Relaxed structures from a DFT study of these cases:
- tricarbonyl(1,3-cyclohexadiene)ruthenium adsorbed on a full inhibitor layer of butanal (bound by butanal → C4H7O* + ½ H2; 5.6 per nm²) on bare TiN(100)
- the reaction [C4H7O]* + Ru(chd)(CO)3 → [C4H7O]Ru(chd)(CO)2* + CO (Ru(chd)(CO)3 = tricarbonyl(1,3-cyclohexadiene)ruthenium) at a full inhibitor layer of butanal (bound by butanal → C4H7O* + ½ H2; 5.6 per nm²) on bare TiN(100)
- the reaction Ru(chd)(CO)3 → Ru(chd)(CO)2* + CO* (Ru(chd)(CO)3 = tricarbonyl(1,3-cyclohexadiene)ruthenium) at a full inhibitor layer of butanal (bound by butanal → C4H7O* + ½ H2; 5.6 per nm²) on bare TiN(100)
- tricarbonyl(1,3-cyclohexadiene)ruthenium adsorbed on a full inhibitor layer of butanal (bound by butanal → C4H7O* + ½ H2; 5.6 per nm²), less one molecule per cell, on bare TiN(100)
- the reaction Ru(chd)(CO)3 → Ru(chd)(CO)2* + CO* (Ru(chd)(CO)3 = tricarbonyl(1,3-cyclohexadiene)ruthenium) at a full inhibitor layer of butanal (bound by butanal → C4H7O* + ½ H2; 5.6 per nm²), less one molecule per cell, on bare TiN(100)
- the reaction Ru(chd)(CO)3 → C9H7O3Ru* + H* (by C-H scission, on the surface's metal atoms; Ru(chd)(CO)3 = tricarbonyl(1,3-cyclohexadiene)ruthenium) at a full inhibitor layer of butanal (bound by butanal → C4H7O* + ½ H2; 5.6 per nm²), less one molecule per cell, on bare TiN(100)
- the reaction [C4H7O]* + Ru(chd)(CO)3 → [C4H7O]Ru(chd)(CO)2* + CO (Ru(chd)(CO)3 = tricarbonyl(1,3-cyclohexadiene)ruthenium) at a full inhibitor layer of butanal (bound by butanal → C4H7O* + ½ H2; 5.6 per nm²), less one molecule per cell, on bare TiN(100)

They can include metastable forms and reference structures, such as a clean host or a free molecule. Learned potentials proposed many of the starting structures, and made any amorphous part.

A slab (C36H63N80O9Ti80), relaxed in r2SCAN+rVV10 with the first 80 atoms held:
268
Lattice="13.3585 0 0 0 13.3585 0 0 0 27.5" pbc="T T F"
N 0 0 6
N 6.679 0 6
Ti 4.676 0.668 6
Ti 11.355 0.668 6
N 2.672 1.336 6
N 9.351 1.336 6
Ti 0.668 2.004 6
Ti 7.347 2.004 6
N 5.343 2.672 6
N 12.023 2.672 6
Ti 3.34 3.34 6
Ti 10.019 3.34 6
N 1.336 4.008 6
N 8.015 4.008 6
Ti 6.011 4.676 6
Ti 12.691 4.676 6
N 4.008 5.343 6
N 10.687 5.343 6
Ti 2.004 6.011 6
Ti 8.683 6.011 6
N 0 6.679 6
N 6.679 6.679 6
Ti 4.676 7.347 6
Ti 11.355 7.347 6
N 2.672 8.015 6
N 9.351 8.015 6
Ti 0.668 8.683 6
Ti 7.347 8.683 6
N 5.343 9.351 6
N 12.023 9.351 6
Ti 3.34 10.019 6
Ti 10.019 10.019 6
N 1.336 10.687 6
N 8.015 10.687 6
Ti 6.011 11.355 6
Ti 12.691 11.355 6
N 4.008 12.023 6
N 10.687 12.023 6
Ti 2.004 12.691 6
Ti 8.683 12.691 6
Ti 0 0 8.112
Ti 6.679 0 8.112
N 4.676 0.668 8.112
N 11.355 0.668 8.112
Ti 2.672 1.336 8.112
Ti 9.351 1.336 8.112
N 0.668 2.004 8.112
N 7.347 2.004 8.112
Ti 5.343 2.672 8.112
Ti 12.023 2.672 8.112
N 3.34 3.34 8.112
N 10.019 3.34 8.112
Ti 1.336 4.008 8.112
Ti 8.015 4.008 8.112
N 6.011 4.676 8.112
N 12.691 4.676 8.112
Ti 4.008 5.343 8.112
Ti 10.687 5.343 8.112
N 2.004 6.011 8.112
N 8.683 6.011 8.112
Ti 0 6.679 8.112
Ti 6.679 6.679 8.112
N 4.676 7.347 8.112
N 11.355 7.347 8.112
Ti 2.672 8.015 8.112
Ti 9.351 8.015 8.112
N 0.668 8.683 8.112
N 7.347 8.683 8.112
Ti 5.343 9.351 8.112
Ti 12.023 9.351 8.112
N 3.34 10.019 8.112
N 10.019 10.019 8.112
Ti 1.336 10.687 8.112
Ti 8.015 10.687 8.112
N 6.011 11.355 8.112
N 12.691 11.355 8.112
Ti 4.008 12.023 8.112
Ti 10.687 12.023 8.112
N 2.004 12.691 8.112
N 8.683 12.691 8.112
Ti 4.669 0.645 10.221
Ti 11.367 0.666 10.227
N 2.675 1.337 10.227
N 9.352 1.333 10.248
Ti 0.663 1.969 10.211
Ti 7.35 2.025 10.215
N 5.343 2.665 10.245
N 12.022 2.673 10.229
Ti 3.361 3.357 10.202
Ti 10.005 3.351 10.213
N 1.33 4.006 10.233
Ti 6.012 4.675 10.234
Ti 12.661 4.692 10.207
Ti 2.036 6.021 10.229
Ti 8.711 6 10.228
N 0.002 6.682 10.24
Ti 4.672 7.346 10.229
Ti 11.337 7.362 10.226
Ti 0.647 8.689 10.227
Ti 7.356 8.71 10.239
Ti 3.371 10.025 10.226
Ti 10.029 10.002 10.231
N 1.34 10.681 10.238
Ti 6.006 11.332 10.219
Ti 12.686 11.365 10.231
N 10.683 12.021 10.239
Ti 1.995 12.684 10.225
Ti 8.677 12.671 10.222
N 6.679 13.356 10.236
N 8.012 4.012 10.265
N 4.017 5.346 10.259
N 10.69 5.349 10.267
N 6.691 6.684 10.266
N 2.668 8.025 10.255
N 9.344 8.014 10.272
N 5.349 9.342 10.274
N 12.023 9.355 10.272
N 8.019 10.688 10.272
N 4.007 12.022 10.265
N 0 13.353 10.273
Ti 6.669 0.005 12.21
Ti 2.667 1.326 12.207
Ti 12.038 2.663 12.208
Ti 1.347 4.017 12.206
Ti 0.005 6.68 12.222
Ti 1.328 10.69 12.218
Ti 10.696 12.041 12.224
N 4.674 0.678 12.329
N 11.349 0.677 12.349
Ti 9.332 1.338 12.305
N 0.675 2.017 12.339
N 7.324 1.985 12.29
Ti 5.334 2.682 12.295
N 3.314 3.324 12.268
N 10.048 3.334 12.266
N 6.038 4.672 12.332
N 12.716 4.667 12.319
N 8.684 5.984 12.289
Ti 6.676 6.668 12.282
N 4.682 7.319 12.293
N 11.369 7.347 12.307
Ti 2.675 8.003 12.313
N 0.674 8.686 12.345
N 7.334 8.693 12.308
N 3.326 10.029 12.282
N 10.027 10.037 12.315
N 6.007 11.363 12.315
N 12.694 11.362 12.325
N 1.999 12.691 12.322
N 8.687 12.71 12.317
Ti 8.018 3.999 12.44
Ti 3.995 5.331 12.437
N 1.995 6.005 12.375
Ti 10.703 5.33 12.543
Ti 9.375 8.016 12.464
Ti 5.344 9.343 12.473
Ti 4.006 12.028 12.532
Ti 0.001 0.012 12.594
Ti 12.036 9.353 12.581
Ti 8.013 10.712 12.553
O 4.114 5.034 14.339
O 9.158 7.928 14.308
O 5.025 9.223 14.344
O 13.345 0.043 14.42
O 8.226 3.637 14.35
O 10.774 5.299 14.361
H 3.376 7.149 14.436
O 11.983 9.323 14.412
O 7.946 10.867 14.391
O 3.934 12.081 14.377
H 7.796 1.037 14.749
H 3.544 2.483 14.685
C 9.08 2.706 14.718
C 8.827 1.371 14.829
C 4.875 4.088 14.864
H 7.627 5.787 14.903
C 3.017 8.063 14.904
C 4.549 2.777 14.98
H 10.088 3.063 14.954
C 3.893 9.097 15.002
C 8.08 7.848 15.068
H 0.877 8.017 15.132
H 9.716 12.799 15.072
H 5.819 1.045 15.217
H 5.845 4.421 15.237
H 2.126 12.525 15.245
H 10.815 0.786 15.337
C 7.311 6.759 15.277
H 6.119 11.155 15.27
C 3.189 12.378 15.442
C 9.791 0.445 15.507
C 7.183 11.042 15.473
H 7.82 8.776 15.576
C 11.332 9.471 15.566
H 10.625 10.304 15.588
C 13.153 0.028 15.738
C 10.738 5.514 15.668
H 3.672 9.934 15.666
C 5.306 1.8 15.832
C 1.78 7.935 15.753
H 13.045 11.32 15.909
H 10.087 6.331 15.976
H 5.303 6.4 15.972
H 13.141 1.016 16.202
H 12.073 3.988 16.201
H 1.759 6.921 16.171
C 6.241 6.831 16.328
H 4.553 1.22 16.365
H 7.077 2.953 16.387
C 13.008 12.263 16.448
H 12.181 7.83 16.538
H 6.025 7.884 16.534
H 1.637 9.975 16.509
C 11.434 4.795 16.56
C 11.499 8.672 16.624
C 7.674 11.005 16.719
C 3.702 12.497 16.674
H 8.747 10.877 16.838
H 4.772 12.358 16.787
C 6.261 2.401 16.851
C 1.684 8.95 16.885
C 9.51 0.363 17.008
H 8.47 0.087 17.184
H 6.963 5.094 17.425
H 9.689 1.332 17.48
H 6.701 1.611 17.463
H 5.721 3.082 17.513
H 0.789 8.78 17.483
H 2.557 8.879 17.54
H 10.141 12.972 17.488
C 6.684 6.132 17.616
H 1.875 12.999 17.602
H 5.794 10.895 17.696
C 10.74 8.83 17.9
H 10.221 9.792 17.896
C 12.796 12.187 17.925
C 2.922 12.888 17.882
C 11.356 5.023 18.032
H 7.564 6.628 18.035
H 9.947 8.07 17.959
C 6.843 11.048 17.96
H 11.872 11.623 18.11
H 3.258 0.519 18.228
H 10.731 5.899 18.228
H 11.942 0.792 18.263
H 12.354 5.254 18.428
H 5.893 6.138 18.37
H 0.227 11.559 18.361
H 6.904 12.034 18.443
H 9.769 3.614 18.474
H 7.214 8.986 18.53
H 0.314 0.713 18.58
H 11.391 2.921 18.574
C 12.735 0.158 18.662
C 10.798 3.813 18.784
H 2.704 10.913 18.761
C 7.263 9.983 18.973
C 3.062 11.904 19.044
C 11.617 8.718 19.146
H 12.135 7.757 19.171
H 12.376 9.503 19.165
H 8.289 10.146 19.312
H 4.107 11.807 19.351
H 12.53 0.004 19.722
H 10.809 3.972 19.865
H 6.614 9.998 19.851
H 2.49 12.239 19.913
H 11.021 8.8 20.057

A slab (C45H71N80O12RuTi80), relaxed in r2SCAN+rVV10 with the first 80 atoms held:
289
Lattice="13.3585 0 0 0 13.3585 0 0 0 30" pbc="T T F"
N 0 0 6
N 6.679 0 6
Ti 4.676 0.668 6
Ti 11.355 0.668 6
N 2.672 1.336 6
N 9.351 1.336 6
Ti 0.668 2.004 6
Ti 7.347 2.004 6
N 5.343 2.672 6
N 12.023 2.672 6
Ti 3.34 3.34 6
Ti 10.019 3.34 6
N 1.336 4.008 6
N 8.015 4.008 6
Ti 6.011 4.676 6
Ti 12.691 4.676 6
N 4.008 5.343 6
N 10.687 5.343 6
Ti 2.004 6.011 6
Ti 8.683 6.011 6
N 0 6.679 6
N 6.679 6.679 6
Ti 4.676 7.347 6
Ti 11.355 7.347 6
N 2.672 8.015 6
N 9.351 8.015 6
Ti 0.668 8.683 6
Ti 7.347 8.683 6
N 5.343 9.351 6
N 12.023 9.351 6
Ti 3.34 10.019 6
Ti 10.019 10.019 6
N 1.336 10.687 6
N 8.015 10.687 6
Ti 6.011 11.355 6
Ti 12.691 11.355 6
N 4.008 12.023 6
N 10.687 12.023 6
Ti 2.004 12.691 6
Ti 8.683 12.691 6
Ti 0 0 8.112
Ti 6.679 0 8.112
N 4.676 0.668 8.112
N 11.355 0.668 8.112
Ti 2.672 1.336 8.112
Ti 9.351 1.336 8.112
N 0.668 2.004 8.112
N 7.347 2.004 8.112
Ti 5.343 2.672 8.112
Ti 12.023 2.672 8.112
N 3.34 3.34 8.112
N 10.019 3.34 8.112
Ti 1.336 4.008 8.112
Ti 8.015 4.008 8.112
N 6.011 4.676 8.112
N 12.691 4.676 8.112
Ti 4.008 5.343 8.112
Ti 10.687 5.343 8.112
N 2.004 6.011 8.112
N 8.683 6.011 8.112
Ti 0 6.679 8.112
Ti 6.679 6.679 8.112
N 4.676 7.347 8.112
N 11.355 7.347 8.112
Ti 2.672 8.015 8.112
Ti 9.351 8.015 8.112
N 0.668 8.683 8.112
N 7.347 8.683 8.112
Ti 5.343 9.351 8.112
Ti 12.023 9.351 8.112
N 3.34 10.019 8.112
N 10.019 10.019 8.112
Ti 1.336 10.687 8.112
Ti 8.015 10.687 8.112
N 6.011 11.355 8.112
N 12.691 11.355 8.112
Ti 4.008 12.023 8.112
Ti 10.687 12.023 8.112
N 2.004 12.691 8.112
N 8.683 12.691 8.112
N 6.672 0.002 10.235
Ti 4.64 0.658 10.225
Ti 11.365 0.669 10.217
N 2.673 1.337 10.216
N 9.352 1.334 10.24
Ti 0.689 1.966 10.209
Ti 7.352 2.025 10.215
N 12.027 2.674 10.227
Ti 3.353 3.335 10.218
Ti 10 3.359 10.209
N 1.332 4.007 10.245
Ti 6.01 4.676 10.236
Ti 12.662 4.694 10.211
Ti 2.041 6.019 10.241
Ti 8.714 6 10.233
N 0.005 6.679 10.244
Ti 4.667 7.347 10.234
Ti 11.34 7.361 10.231
Ti 0.651 8.681 10.23
Ti 7.355 8.708 10.234
Ti 3.363 10.023 10.229
Ti 10.028 9.998 10.229
N 1.338 10.686 10.238
Ti 6.002 11.336 10.214
Ti 12.685 11.36 10.229
N 10.685 12.019 10.235
Ti 2.002 12.705 10.224
Ti 8.682 12.67 10.214
N 5.344 2.665 10.251
N 8.01 4.015 10.269
N 4.016 5.34 10.269
N 10.692 5.351 10.268
N 6.69 6.683 10.268
N 2.669 8.022 10.256
N 9.344 8.013 10.276
N 5.347 9.343 10.272
N 12.024 9.353 10.271
N 8.018 10.688 10.269
N 4.006 12.024 10.263
N 13.357 13.353 10.265
Ti 6.672 0.001 12.201
Ti 12.035 2.669 12.197
Ti 1.348 4.014 12.232
Ti 0.008 6.68 12.23
Ti 1.323 10.694 12.212
Ti 10.693 12.037 12.218
N 4.684 0.67 12.325
N 11.343 0.681 12.323
Ti 9.337 1.335 12.293
N 0.651 2.013 12.311
N 7.33 1.982 12.293
Ti 5.348 2.678 12.309
N 3.32 3.327 12.278
N 10.052 3.342 12.255
N 6.045 4.672 12.327
N 12.712 4.667 12.328
N 8.685 5.986 12.303
Ti 6.671 6.668 12.285
N 4.681 7.321 12.302
N 11.365 7.348 12.322
Ti 2.679 7.995 12.34
N 0.674 8.686 12.347
N 7.326 8.703 12.295
N 3.321 10.046 12.269
N 10.028 10.033 12.308
N 6.01 11.367 12.301
N 12.688 11.36 12.325
N 1.989 12.677 12.309
N 8.686 12.712 12.312
Ti 2.647 1.319 12.365
N 2.001 6.002 12.393
Ti 5.355 9.362 12.443
Ti 8.024 4.006 12.453
Ti 4.001 5.324 12.472
Ti 9.369 8.02 12.47
Ti 8.016 10.716 12.545
Ti 13.34 0.014 12.577
Ti 10.713 5.334 12.568
Ti 12.032 9.353 12.594
Ti 4.01 12.037 12.566
H 2.573 1.244 14.093
O 8.276 3.606 14.346
O 9.059 7.921 14.312
O 4.98 9.221 14.336
O 13.272 0.058 14.394
O 4.21 5.017 14.36
O 10.79 5.274 14.406
O 11.983 9.351 14.416
O 7.995 10.847 14.365
O 4.035 12.024 14.395
H 3.917 2.391 14.508
C 9.178 2.709 14.672
C 3.736 9.118 14.73
H 7.991 0.965 14.771
C 9.001 1.362 14.8
H 10.183 3.105 14.845
H 3.437 7.013 14.807
C 4.846 2.787 14.915
C 5.015 4.131 14.925
C 7.885 7.859 14.93
C 2.972 7.992 14.852
H 0.722 2.357 15.009
H 1.147 5.093 14.978
H 3.259 10.068 14.986
H 10.058 12.861 14.969
H 7.409 8.822 15.092
H 11.045 0.93 15.232
H 6.12 1.083 15.204
H 7.716 5.775 15.295
H 1.094 8.981 15.257
H 0.734 11.161 15.327
C 10.058 0.502 15.428
H 5.874 4.559 15.442
C 7.254 6.756 15.389
H 1.04 7.252 15.439
H 12.967 4.527 15.598
C 1.676 8.126 15.614
C 11.535 9.649 15.633
C 7.618 11.238 15.579
H 6.846 12.012 15.603
C 3.713 12.432 15.617
H 2.949 13.21 15.627
C 1.176 3.072 15.685
C 10.518 5.639 15.66
H 11.102 10.647 15.732
C 0.024 13.08 15.676
C 5.595 1.838 15.807
C 0.685 4.473 15.774
H 5.159 6.494 15.846
H 10.112 6.644 15.753
C 0.462 11.888 16.091
H 4.842 1.246 16.336
C 6.055 6.945 16.277
H 5.846 8.015 16.342
H 13.088 0.503 16.376
H 7.307 3.068 16.374
H 2.497 1.627 16.502
C 2.159 2.654 16.547
H 12.036 7.829 16.53
H 11.111 3.863 16.63
H 8.867 9.919 16.587
C 10.714 4.869 16.741
C 11.604 8.817 16.68
C 8.12 10.701 16.699
H 5.005 11.174 16.694
C 6.542 2.444 16.832
C 4.258 11.964 16.751
C 9.825 0.358 16.93
C 1.04 5.053 17.126
C 1.962 8.291 17.107
H 8.828 13.324 17.124
H 2.486 9.234 17.275
H 9.912 1.328 17.421
H 7.045 1.658 17.398
C 2.914 3.573 17.369
H 0.549 5.982 17.391
H 10.549 13.032 17.379
H 5.994 3.063 17.547
H 2.618 7.496 17.463
C 0.622 11.469 17.508
C 2.382 4.859 17.589
H 0.087 10.524 17.643
H 3.886 3.288 17.746
H 6.377 5.291 17.655
C 6.267 6.377 17.679
H 1.05 8.291 17.708
H 1.676 11.221 17.664
C 11.045 9.135 18.03
H 3.035 13.162 18.015
H 8.361 4.477 18.141
C 10.357 5.314 18.121
H 10.028 6.358 18.087
H 7.166 6.788 18.143
H 10.069 8.642 18.137
H 10.844 10.21 18.103
C 7.704 11.066 18.082
H 6.94 11.851 18.05
C 3.96 12.579 18.084
H 2.93 5.586 18.175
H 5.416 6.612 18.326
H 4.748 13.308 18.33
H 0.699 0.069 18.447
H 6.303 9.428 18.384
H 12.465 12.681 18.491
H 8.557 11.491 18.626
C 0.176 12.474 18.558
C 12.759 2.664 18.747
Ru 1.143 3.449 18.718
H 9.582 3.41 18.832
C 9.263 4.45 18.752
H 11.247 5.287 18.765
O 11.72 2.193 18.886
H 7.951 9.069 18.889
C 7.19 9.852 18.86
H 12.16 7.614 19.102
H 3.096 10.838 19.078
C 11.926 8.678 19.192
H 12.87 9.224 19.225
C 3.874 11.586 19.24
H 4.818 11.054 19.36
H 0.383 12.098 19.561
C 1.965 2.132 19.836
H 9.011 4.803 19.755
H 6.94 10.114 19.89
C 0.837 4.626 20.146
H 11.421 8.827 20.147
H 3.657 12.102 20.177
O 2.483 1.347 20.493
O 0.631 5.301 21.051

A slab (C45H71N80O12RuTi80), relaxed in r2SCAN+rVV10 with the first 80 atoms held:
289
Lattice="13.3585 0 0 0 13.3585 0 0 0 30" pbc="T T F"
N 0 0 6
N 6.679 0 6
Ti 4.676 0.668 6
Ti 11.355 0.668 6
N 2.672 1.336 6
N 9.351 1.336 6
Ti 0.668 2.004 6
Ti 7.347 2.004 6
N 5.343 2.672 6
N 12.023 2.672 6
Ti 3.34 3.34 6
Ti 10.019 3.34 6
N 1.336 4.008 6
N 8.015 4.008 6
Ti 6.011 4.676 6
Ti 12.691 4.676 6
N 4.008 5.343 6
N 10.687 5.343 6
Ti 2.004 6.011 6
Ti 8.683 6.011 6
N 0 6.679 6
N 6.679 6.679 6
Ti 4.676 7.347 6
Ti 11.355 7.347 6
N 2.672 8.015 6
N 9.351 8.015 6
Ti 0.668 8.683 6
Ti 7.347 8.683 6
N 5.343 9.351 6
N 12.023 9.351 6
Ti 3.34 10.019 6
Ti 10.019 10.019 6
N 1.336 10.687 6
N 8.015 10.687 6
Ti 6.011 11.355 6
Ti 12.691 11.355 6
N 4.008 12.023 6
N 10.687 12.023 6
Ti 2.004 12.691 6
Ti 8.683 12.691 6
Ti 0 0 8.112
Ti 6.679 0 8.112
N 4.676 0.668 8.112
N 11.355 0.668 8.112
Ti 2.672 1.336 8.112
Ti 9.351 1.336 8.112
N 0.668 2.004 8.112
N 7.347 2.004 8.112
Ti 5.343 2.672 8.112
Ti 12.023 2.672 8.112
N 3.34 3.34 8.112
N 10.019 3.34 8.112
Ti 1.336 4.008 8.112
Ti 8.015 4.008 8.112
N 6.011 4.676 8.112
N 12.691 4.676 8.112
Ti 4.008 5.343 8.112
Ti 10.687 5.343 8.112
N 2.004 6.011 8.112
N 8.683 6.011 8.112
Ti 0 6.679 8.112
Ti 6.679 6.679 8.112
N 4.676 7.347 8.112
N 11.355 7.347 8.112
Ti 2.672 8.015 8.112
Ti 9.351 8.015 8.112
N 0.668 8.683 8.112
N 7.347 8.683 8.112
Ti 5.343 9.351 8.112
Ti 12.023 9.351 8.112
N 3.34 10.019 8.112
N 10.019 10.019 8.112
Ti 1.336 10.687 8.112
Ti 8.015 10.687 8.112
N 6.011 11.355 8.112
N 12.691 11.355 8.112
Ti 4.008 12.023 8.112
Ti 10.687 12.023 8.112
N 2.004 12.691 8.112
N 8.683 12.691 8.112
N 6.671 0.002 10.236
Ti 4.639 0.66 10.228
Ti 11.364 0.669 10.215
N 2.672 1.338 10.22
N 9.352 1.333 10.241
Ti 0.692 1.973 10.218
Ti 7.352 2.025 10.217
N 12.028 2.673 10.228
Ti 3.346 3.336 10.224
Ti 10.001 3.359 10.209
Ti 6.012 4.672 10.233
Ti 12.67 4.691 10.214
Ti 2.038 6.013 10.243
Ti 8.714 6.001 10.232
N 0.005 6.679 10.242
Ti 4.667 7.349 10.232
Ti 11.34 7.362 10.229
Ti 0.653 8.68 10.228
Ti 7.355 8.711 10.233
Ti 3.365 10.025 10.229
Ti 10.026 9.997 10.226
N 1.34 10.685 10.236
Ti 6 11.337 10.217
Ti 12.685 11.353 10.221
N 10.684 12.019 10.233
Ti 2.004 12.704 10.224
Ti 8.679 12.67 10.214
N 5.342 2.665 10.251
N 1.332 4.007 10.261
N 8.012 4.014 10.269
N 4.015 5.341 10.269
N 10.693 5.351 10.265
N 6.69 6.684 10.266
N 2.669 8.022 10.257
N 9.344 8.012 10.275
N 5.348 9.345 10.272
N 12.024 9.35 10.266
N 8.016 10.69 10.269
N 4.006 12.025 10.264
N -0.001 13.352 10.265
Ti 6.672 0.002 12.204
Ti 12.038 2.662 12.2
Ti 0.01 6.686 12.227
Ti 1.324 10.686 12.211
Ti 10.688 12.033 12.212
N 4.681 0.671 12.329
N 11.344 0.677 12.319
Ti 9.34 1.334 12.297
N 0.646 2.002 12.323
N 7.332 1.982 12.299
Ti 5.351 2.681 12.314
N 3.319 3.333 12.282
N 10.053 3.341 12.254
Ti 1.346 4.021 12.279
N 6.053 4.674 12.312
N 12.704 4.672 12.308
N 8.687 5.988 12.302
Ti 6.674 6.67 12.278
N 4.683 7.326 12.3
N 11.366 7.35 12.315
Ti 2.681 7.999 12.337
N 0.675 8.686 12.345
N 7.327 8.703 12.296
N 3.323 10.046 12.274
N 10.026 10.033 12.304
N 12.684 11.344 12.302
N 6.008 11.368 12.304
N 1.992 12.678 12.307
N 8.686 12.713 12.312
Ti 2.64 1.319 12.371
N 2.002 6.007 12.4
Ti 8.029 4.004 12.455
Ti 4.002 5.331 12.46
Ti 9.37 8.022 12.474
Ti 5.354 9.361 12.451
Ti 8.015 10.717 12.547
Ti 10.717 5.336 12.56
Ti 12.032 9.354 12.597
Ti 4.007 12.039 12.577
Ti 13.335 13.347 12.554
H 2.543 1.329 14.108
O 4.272 5.036 14.341
O 9.065 7.935 14.313
O 4.991 9.223 14.345
O 8.288 3.61 14.351
O 10.828 5.287 14.389
O 11.972 9.356 14.41
O 7.995 10.862 14.363
O 4.021 12.048 14.407
O 13.223 13.217 14.365
H 3.919 2.431 14.523
C 9.205 2.732 14.691
H 8.067 0.951 14.771
C 9.061 1.38 14.808
C 5.096 4.136 14.85
H 13.183 4.428 14.821
H 3.436 7.028 14.773
C 3.757 9.126 14.77
H 0.684 1.874 14.862
C 4.888 2.797 14.861
H 10.196 3.152 14.884
C 2.977 8.009 14.86
C 7.901 7.873 14.952
H 10.106 12.884 15.036
H 6.309 1.196 15.055
H 7.43 8.836 15.127
H 3.305 10.075 15.073
H 11.117 0.95 15.183
H 0.927 7.425 15.22
H 1.311 11.239 15.179
H 5.998 4.545 15.304
H 7.754 5.79 15.302
C 10.135 0.546 15.444
C 0.618 3.94 15.378
C 7.283 6.765 15.412
H 1.235 9.107 15.46
C 1.678 8.121 15.615
C 11.509 9.648 15.625
C 7.621 11.287 15.569
H 6.839 12.052 15.575
C 3.739 12.506 15.624
C 13.293 12.732 15.599
H 3.027 13.334 15.627
C 5.683 1.833 15.695
C 0.473 2.501 15.734
C 10.573 5.644 15.651
H 1.634 5.751 15.743
H 10.083 6.609 15.749
H 11.065 10.642 15.721
H 5.198 6.47 15.875
H 12.791 2.286 16.015
C 1.596 4.695 15.953
C 0.704 11.702 15.957
H 4.97 1.128 16.125
C 6.089 6.926 16.311
H 12.678 13.259 16.327
H 5.866 7.992 16.395
H 7.28 3.115 16.454
H 12.018 7.829 16.516
H 11.37 3.945 16.607
H 8.885 10.003 16.597
C 10.872 4.904 16.727
C 11.575 8.811 16.667
C 8.136 10.784 16.698
H 4.977 11.204 16.716
C 1.408 2.087 16.845
C 6.517 2.429 16.819
C 2.646 4.15 16.781
C 4.27 12.03 16.761
C 9.963 0.485 16.961
C 2.643 2.759 17.03
H 3.531 4.742 16.971
H 1.37 1.039 17.115
C 1.897 7.88 17.11
H 8.959 0.147 17.218
H 2.436 6.948 17.291
H 0.43 10.132 17.338
C 0.826 11.154 17.335
H 10.11 1.474 17.4
H 7.022 1.642 17.384
H 3.51 2.263 17.447
H 10.673 13.153 17.423
H 5.874 2.979 17.515
H 2.504 8.685 17.529
H 1.893 11.05 17.555
H 6.483 5.257 17.651
C 6.32 6.335 17.701
H 0.954 7.835 17.659
C 11.014 9.118 18.017
H 6.954 11.947 18.036
H 3.079 13.262 18.025
H 8.522 4.416 18.102
C 10.49 5.318 18.109
H 10.121 6.348 18.084
H 10.053 8.595 18.132
H 10.78 10.186 18.088
C 7.72 11.165 18.077
C 4.006 12.681 18.086
H 7.199 6.777 18.177
H 4.801 0.056 18.295
H 5.458 6.513 18.349
H 12.416 11.975 18.298
H 6.326 9.524 18.395
C 0.141 11.95 18.436
Ru 1.291 3.6 18.513
H 0.492 12.984 18.479
H 8.573 11.597 18.617
C 9.421 4.409 18.719
H 9.774 3.379 18.788
H 11.376 5.315 18.758
H 7.976 9.175 18.899
C 7.213 9.955 18.865
C 12.937 2.894 18.977
H 12.144 7.624 19.108
C 11.92 8.691 19.169
H 12.87 9.227 19.154
H 3.152 10.978 19.15
O 11.985 2.325 19.283
C 3.943 11.721 19.27
C 1.239 5.28 19.436
H 4.884 11.181 19.38
H 0.336 11.498 19.41
H 9.151 4.738 19.725
C 2.259 2.765 19.872
H 6.964 10.223 19.894
O 1.214 6.274 20.009
H 11.444 8.877 20.133
H 3.757 12.264 20.198
O 2.786 2.242 20.751
